Relaxed surfaces of Ta6C5 (C2/m)

Miller indices refer to the conventional cell with roughly a = 13.7 Å, b = 3.1 Å, c = 6.3 Å, beta = 103.3°. A slab's termination, or an adsorbate's site, needn't be the most stable one. Unless it was free, the lattice is the bulk crystal's, which may come from another functional.

A (100) slab (10 C and 12 Ta atoms), relaxed in r2SCAN with the first 11 atoms held:
22
Lattice="3.1321 0 0 0 6.322 0 0 0 25.9849" pbc="T T F"
C 0 6.307 6.144
C 0 3.145 6.218
Ta 1.566 1.56 6.335
Ta 1.566 4.733 6.332
C 1.566 1.563 8.392
C 1.566 4.732 8.384
Ta 0 3.142 8.467
Ta 0 6.311 8.457
Ta 1.566 4.771 10.612
C 0 6.304 10.635
Ta 1.566 1.516 10.659
C 1.566 1.576 12.841
C 1.566 4.739 12.83
Ta 0 3.174 12.901
Ta 0 6.299 12.868
Ta 1.566 1.569 14.969
Ta 1.566 4.754 15.025
C 0 0.007 15.097
C 0 3.15 15.08
Ta 0 3.29 17.149
Ta 0 6.211 17.174
C 1.566 4.749 17.449

A (100) slab (10 C and 12 Ta atoms), relaxed in r2SCAN with the first 11 atoms held:
22
Lattice="3.1321 0 0 0 6.322 0 0 0 25.9849" pbc="T T F"
C 1.566 4.731 6.04
Ta 0 3.272 6.34
Ta 0 6.191 6.315
C 0 3.132 8.409
C 0 6.311 8.395
Ta 1.566 1.55 8.516
Ta 1.566 4.738 8.464
C 1.566 1.565 10.63
Ta 0 3.162 10.592
Ta 0 6.278 10.634
C 1.566 4.717 10.659
C 0 6.292 12.832
Ta 1.566 1.517 12.851
Ta 1.566 4.742 12.872
Ta 0 3.129 15.021
Ta 0 6.29 15.023
C 1.566 1.545 15.097
C 1.566 4.716 15.102
Ta 1.566 1.542 17.152
Ta 1.566 4.717 17.155
C 0 3.128 17.273
C 0 6.291 17.341

A (100) slab with H added as an adsorbate (20 C, 1 H and 24 Ta atoms), relaxed in r2SCAN with the first 22 atoms held:
45
Lattice="6.2643 0 0 0 6.322 0 0 0 25.9849" pbc="T T F"
C 0 6.307 6.144
C 3.132 6.307 6.144
C 0 3.145 6.218
C 3.132 3.145 6.218
Ta 1.566 1.56 6.335
Ta 4.698 1.56 6.335
Ta 1.566 4.733 6.332
Ta 4.698 4.733 6.332
C 1.566 1.563 8.392
C 4.698 1.563 8.392
C 1.566 4.732 8.384
C 4.698 4.732 8.384
Ta 0 3.142 8.467
Ta 3.132 3.142 8.467
Ta 0 6.311 8.457
Ta 3.132 6.311 8.457
Ta 1.566 4.771 10.612
Ta 4.698 4.771 10.612
C 0 6.304 10.635
C 3.132 6.304 10.635
Ta 1.566 1.516 10.659
Ta 4.698 1.516 10.659
C 1.567 1.572 12.845
C 4.696 1.572 12.845
C 1.567 4.734 12.827
C 4.697 4.734 12.827
Ta 0 3.16 12.898
Ta 3.132 3.166 12.915
Ta 0 6.299 12.861
Ta 3.132 6.302 12.869
Ta 1.573 1.568 14.986
Ta 4.69 1.568 14.986
Ta 1.57 4.747 15.019
Ta 4.693 4.747 15.019
C 0 0.001 15.089
C -0.001 3.149 15.069
C 3.132 3.154 15.089
C 3.132 6.319 15.106
Ta 6.264 3.288 17.124
Ta -0.001 6.203 17.148
Ta 3.131 3.223 17.182
Ta 3.131 6.266 17.201
C 1.591 4.742 17.414
C 4.672 4.742 17.414
H 3.132 1.585 18.22

A (100) slab with H added as an adsorbate (20 C, 1 H and 24 Ta atoms), relaxed in r2SCAN with the first 22 atoms held:
45
Lattice="6.2643 0 0 0 6.322 0 0 0 25.9849" pbc="T T F"
C 0 6.307 6.144
C 3.132 6.307 6.144
C 0 3.145 6.218
C 3.132 3.145 6.218
Ta 1.566 1.56 6.335
Ta 4.698 1.56 6.335
Ta 1.566 4.733 6.332
Ta 4.698 4.733 6.332
C 1.566 1.563 8.392
C 4.698 1.563 8.392
C 1.566 4.732 8.384
C 4.698 4.732 8.384
Ta 0 3.142 8.467
Ta 3.132 3.142 8.467
Ta 0 6.311 8.457
Ta 3.132 6.311 8.457
Ta 1.566 4.771 10.612
Ta 4.698 4.771 10.612
C 0 6.304 10.635
C 3.132 6.304 10.635
Ta 1.566 1.516 10.659
Ta 4.698 1.516 10.659
C 1.565 1.571 12.842
C 4.698 1.572 12.843
C 1.566 4.734 12.831
C 4.698 4.734 12.835
Ta 3.133 3.164 12.903
Ta 6.262 3.164 12.904
Ta 3.134 6.299 12.862
Ta 6.261 6.299 12.863
Ta 1.566 1.566 14.97
Ta 4.697 1.567 14.974
Ta 1.566 4.743 15.017
Ta 4.697 4.745 15.027
C 0.002 3.146 15.079
C 3.13 3.146 15.077
C 0.001 6.321 15.095
C 3.13 6.321 15.095
Ta 3.133 3.282 17.149
Ta 6.257 3.285 17.151
Ta 3.137 6.209 17.169
Ta 6.256 6.208 17.169
H 1.588 1.586 17.33
C 1.563 4.745 17.444
C 4.695 4.742 17.453
